Relaxed surfaces of Zr3GaO (Cmcm)

Miller indices refer to the conventional cell with roughly a = 3.5 Å, b = 11.2 Å, c = 8.8 Å. A slab's termination, or an adsorbate's site, needn't be the most stable one. Unless it was free, the lattice is the bulk crystal's, which may come from another functional.

A (010) slab (8 Ga, 8 O and 24 Zr atoms), relaxed in RPBE:
40
Lattice="7.0198 0 0 0 8.8115 0 0 0 26.2953" pbc="T T F"
O 0 4.528 7.768
O 0 8.69 7.768
Zr 0 6.609 8.127
Zr 3.51 6.609 8.406
Zr 1.674 0.377 8.95
Zr 5.346 0.377 8.95
Zr 1.674 4.029 8.95
Zr 5.346 4.029 8.95
Ga 3.51 2.203 10.314
Ga 0 2.203 10.379
Ga 1.672 6.609 10.389
Ga 5.348 6.609 10.389
Zr 3.51 4.86 11.611
Zr 3.51 8.357 11.611
Zr 0 4.787 11.684
Zr 0 8.43 11.684
Zr 1.776 2.203 12.574
Zr 5.244 2.203 12.574
O 1.794 0 13.148
O 5.226 0 13.148
O 1.794 4.406 13.148
O 5.226 4.406 13.148
Zr 1.776 6.609 13.721
Zr 5.244 6.609 13.721
Zr 0 0.382 14.611
Zr 0 4.024 14.611
Zr 3.51 0.454 14.684
Zr 3.51 3.952 14.684
Ga 1.672 2.203 15.906
Ga 5.348 2.203 15.906
Ga 0 6.609 15.916
Ga 3.51 6.609 15.982
Zr 1.674 4.782 17.345
Zr 5.346 4.782 17.345
Zr 1.674 8.435 17.345
Zr 5.346 8.435 17.345
Zr 3.51 2.203 17.889
Zr 0 2.203 18.168
O 0 0.122 18.527
O 0 4.284 18.527

A (010) slab with H added as an adsorbate (8 Ga, 1 H, 8 O and 24 Zr atoms), relaxed in RPBE with the first 22 atoms held:
41
Lattice="7.0198 0 0 0 8.8115 0 0 0 26.2953" pbc="T T F"
O 0 4.528 6.518
O 0 8.69 6.518
Zr 0 6.609 6.877
Zr 3.51 6.609 7.156
Zr 1.674 0.377 7.7
Zr 5.346 0.377 7.7
Zr 1.674 4.029 7.7
Zr 5.346 4.029 7.7
Ga 0 2.203 9.129
Ga 3.51 2.203 9.064
Ga 1.672 6.609 9.139
Ga 5.348 6.609 9.139
Zr 0 4.787 10.434
Zr 3.51 4.86 10.361
Zr 0 8.43 10.434
Zr 3.51 8.357 10.361
Zr 1.776 2.203 11.324
Zr 5.244 2.203 11.324
O 1.794 0 11.898
O 5.226 0 11.898
O 1.794 4.406 11.898
O 5.226 4.406 11.898
Zr 1.779 6.607 12.475
Zr 5.241 6.607 12.475
Zr 0 0.382 13.36
Zr 3.51 0.456 13.434
Zr 0 4.032 13.358
Zr 3.51 3.964 13.416
Ga 1.672 2.211 14.643
Ga 5.348 2.211 14.643
Ga 0 6.614 14.668
Ga 3.51 6.626 14.722
Zr 1.705 4.796 16.107
Zr 5.315 4.796 16.107
Zr 1.672 8.439 16.104
Zr 5.348 8.439 16.104
Zr 3.51 2.201 16.617
Zr 0 2.216 16.889
H 3.51 4.285 17.133
O 0 0.147 17.279
O 0 4.299 17.254

A (010) slab with H added as an adsorbate (8 Ga, 1 H, 8 O and 24 Zr atoms), relaxed in RPBE with the first 22 atoms held:
41
Lattice="7.0198 0 0 0 8.8115 0 0 0 26.2953" pbc="T T F"
O 0 4.528 6.518
O 0 8.69 6.518
Zr 0 6.609 6.877
Zr 3.51 6.609 7.156
Zr 1.674 0.377 7.7
Zr 5.346 0.377 7.7
Zr 1.674 4.029 7.7
Zr 5.346 4.029 7.7
Ga 0 2.203 9.129
Ga 3.51 2.203 9.064
Ga 1.672 6.609 9.139
Ga 5.348 6.609 9.139
Zr 0 4.787 10.434
Zr 3.51 4.86 10.361
Zr 0 8.43 10.434
Zr 3.51 8.357 10.361
Zr 1.776 2.203 11.324
Zr 5.244 2.203 11.324
O 1.794 0 11.898
O 5.226 0 11.898
O 1.794 4.406 11.898
O 5.226 4.406 11.898
Zr 1.78 6.609 12.473
Zr 5.238 6.609 12.479
Zr 7.017 0.378 13.362
Zr 3.521 0.458 13.429
Zr 3.515 3.954 13.43
Zr 7.014 4.024 13.355
Ga 1.664 2.209 14.627
Ga 5.362 2.21 14.682
Ga 0.001 6.595 14.654
Ga 3.5 6.598 14.745
Zr 1.668 4.783 16.09
Zr 5.368 4.78 16.112
Zr 1.663 8.439 16.121
Zr 5.342 8.43 16.051
Zr 3.472 2.184 16.634
Zr 0.09 2.167 16.929
O 6.934 0.069 17.26
O 0.008 4.271 17.278
H 1.976 1.254 17.613
